Relaxed structures from a DFT study of the aqueous equilibrium [Ga(C2HO4)(H2O)5]²⁺ ⇌ [Ga(C2O4)(H2O)4]⁺ + H2O + H⁺; ligand, in any protonation state: oxalate

They can include metastable forms and fragments. Learned potentials proposed many of the starting structures.

A dissolved species (2 C, 1 Ga, 11 H and 9 O atoms, charge +2, singlet), relaxed in B3LYP-D4 in a continuum of water:
23
pbc="F F F"
Ga 0.697 -0.034 0.424
O -3.799 0.816 -2.311
C -3.024 1.219 -1.319
O -3.304 2.151 -0.602
C -1.724 0.385 -1.16
O -0.972 0.754 -0.201
O -1.535 -0.539 -1.96
O 0.583 1.215 1.98
O 1.758 1.364 -0.556
O 2.421 -0.728 1.199
O 0.853 -1.238 -1.154
O -0.303 -1.443 1.47
H -0.156 -1.465 2.433
H 1.097 0.982 2.774
H 2.416 -1.646 1.524
H 2.381 1.049 -1.235
H 1.084 -2.166 -0.974
H 3.218 -0.629 0.646
H -0.021 -1.217 -1.641
H -0.308 1.47 2.279
H 2.239 2.01 -0.008
H -3.385 0.05 -2.761
H -0.219 -2.36 1.152

A dissolved species (2 C, 1 Ga, 9 H and 8 O atoms, charge +2, singlet), relaxed in B3LYP-D4 in a continuum of water:
20
pbc="F F F"
Ga 0.138 -0.299 0.335
O 1.107 1.039 -0.703
C 0.44 1.63 -1.627
O 0.815 2.495 -2.4
C -1.026 1.124 -1.708
O -1.394 0.249 -0.918
O -1.82 1.624 -2.591
O 0.672 -1.735 -0.959
O 1.679 -0.769 1.494
O -0.441 1.107 1.648
O -1.11 -1.602 1.162
H -1.361 2.305 -3.13
H 0.573 -2.659 -0.667
H 1.556 -1.655 -1.362
H 1.617 -0.543 2.439
H 2.027 -1.678 1.435
H 0.18 1.845 1.786
H -0.721 0.803 2.53
H -0.877 -1.92 2.053
H -2.054 -1.362 1.183

A dissolved species (2 C, 1 Ga, 11 H and 9 O atoms, charge +2, singlet), relaxed in B3LYP-D4 in a continuum of water:
23
pbc="F F F"
Ga 0.612 -0.258 0.276
O -3.263 1.954 -0.447
C -3.034 1.167 -1.484
O -3.767 1.114 -2.443
C -1.743 0.308 -1.381
O -1.092 0.504 -0.293
O -1.457 -0.453 -2.303
O 0.492 0.97 1.855
O 1.619 1.179 -0.72
O 2.379 -0.952 0.938
O 0.72 -1.489 -1.277
O -0.337 -1.718 1.291
H -0.096 -2.633 1.06
H 0.976 0.707 2.658
H 2.349 -1.583 1.68
H 2.336 0.886 -1.311
H -0.023 -1.252 -1.905
H 3.062 -0.293 1.156
H 1.556 -1.494 -1.775
H -0.401 1.24 2.135
H 1.976 1.911 -0.186
H -2.548 1.843 0.214
H -0.315 -1.657 2.262

A dissolved species (2 C, 1 Ga, 11 H and 9 O atoms, charge +2, singlet), relaxed in B3LYP-D4 in a continuum of water:
23
pbc="F F F"
Ga 0.624 -0.242 0.256
O -3.218 2.033 -0.458
C -3.078 1.139 -1.421
O -3.886 0.997 -2.308
C -1.787 0.277 -1.333
O -1.058 0.564 -0.318
O -1.572 -0.567 -2.2
O 0.452 0.863 1.918
O 1.671 1.216 -0.656
O 2.343 -1.03 0.946
O 0.796 -1.335 -1.391
O -0.361 -1.731 1.194
H -0.444 -1.659 2.162
H -0.067 1.685 1.849
H 2.322 -1.422 1.837
H 2.34 0.935 -1.305
H 1.008 -2.277 -1.266
H 3.134 -0.462 0.907
H -0.071 -1.269 -1.888
H 1.274 1.083 2.393
H 2.101 1.868 -0.073
H -2.453 1.977 0.153
H -0.072 -2.641 1.002

A dissolved species with 12 outer waters (2 C, 1 Ga, 35 H and 21 O atoms, charge +2, singlet), relaxed in B3LYP-D4 in a continuum of water:
59
pbc="F F F"
Ga -0.823 -0.042 -0.549
O -5.111 1.049 -3.642
C -4.38 1.357 -2.59
O -4.648 2.287 -1.857
C -3.153 0.433 -2.364
O -2.458 0.748 -1.357
O -2.979 -0.496 -3.166
O -0.97 1.449 0.724
O 0.299 1.062 -1.759
O 0.737 -0.794 0.352
O -0.796 -1.51 -1.948
O -2.013 -1.177 0.652
H -1.689 -1.171 1.598
H -0.544 1.402 1.624
H 0.699 -1.693 0.788
H 1.063 0.611 -2.206
H -0.915 -2.406 -1.534
H 1.686 -0.582 0.095
H -1.566 -1.362 -2.556
H -1.79 2.01 0.728
H 0.644 1.919 -1.367
H -4.719 0.267 -4.088
H -2 -2.124 0.379
O 0.462 1.196 2.934
H 0.366 1.849 3.644
H 1.292 1.443 2.436
O -0.99 4.823 -0.096
H -1.784 4.255 0.037
H -1.235 5.443 -0.8
O 3.208 -0.236 -0.255
H 3.155 -0.209 -1.234
H 3.766 -1.017 -0.008
O -0.919 -1.203 3.099
H -1.474 -1.213 3.893
H -0.384 -0.376 3.146
O -3.077 3.06 0.411
H -3.718 3.3 1.098
H -3.602 2.735 -0.353
O 1.176 3.313 -0.681
H 1.753 3.839 -1.255
H 0.391 3.893 -0.48
O 0.534 -3.083 1.657
H 0.07 -2.632 2.395
H 1.414 -3.373 1.995
O 2.522 1.954 1.372
H 2.053 2.508 0.708
H 2.855 1.195 0.847
O -1.237 -3.615 -0.338
H -0.547 -3.673 0.364
H -1.593 -4.506 -0.47
O 2.442 -0.103 -2.925
H 2.263 -0.957 -3.352
H 2.873 0.438 -3.606
O 4.67 -2.366 0.59
H 4.929 -2.984 -0.11
H 4.132 -2.901 1.218
O 3.09 -3.785 2.424
H 3.312 -3.505 3.327
H 3.256 -4.742 2.414

A dissolved species with 12 outer waters (2 C, 1 Ga, 33 H and 20 O atoms, charge +2, singlet), relaxed in B3LYP-D4 in a continuum of water:
56
pbc="F F F"
Ga 0.107 1.596 -0.425
O 1.739 2.529 -1.136
C 1.565 3.689 -1.647
O 2.396 4.439 -2.137
C 0.083 4.141 -1.602
O -0.759 3.393 -1.108
O -0.218 5.301 -2.088
O -0.186 0.864 -2.263
O 1.191 0.021 0.1
O 0.446 2.477 1.327
O -1.699 1.038 0.102
H 0.589 5.744 -2.43
H -1.029 0.335 -2.334
H 0.574 0.272 -2.537
H 1.805 0.248 0.856
H 0.681 -0.82 0.337
H 1.329 2.168 1.672
H -0.207 2.272 2.071
H -1.775 0.485 0.936
H -2.151 0.505 -0.619
O -1.079 1.83 3.356
H -1.887 2.355 3.463
H -1.384 0.933 3.09
O 0.28 -4.662 1.504
H 1.063 -5.128 1.169
H 0.273 -4.837 2.459
O -4.737 0.089 -3.422
H -5.539 -0.342 -3.084
H -4.669 -0.212 -4.343
O -0.232 -2.088 0.635
H 0.089 -2.946 0.997
H -0.732 -2.331 -0.184
O 1.996 -0.601 -2.609
H 2.07 -0.645 -1.636
H 1.897 -1.521 -2.898
O -1.806 -0.573 2.196
H -2.672 -0.983 2.347
H -1.251 -1.251 1.726
O -2.498 -0.391 -1.949
H -2.363 -1.358 -1.816
H -3.319 -0.264 -2.487
O -2.143 -5.06 0.129
H -1.295 -5.039 0.628
H -2.197 -5.953 -0.245
O 4.332 2.019 -0.134
H 3.501 2.163 -0.634
H 4.787 1.302 -0.603
O 2.717 1.193 1.903
H 3.08 0.927 2.783
H 3.466 1.47 1.323
O 3.707 0.469 4.348
H 3.498 1.117 5.04
H 3.342 -0.367 4.68
O -1.691 -2.963 -1.522
H -1.14 -3.268 -2.26
H -1.945 -3.783 -1.022
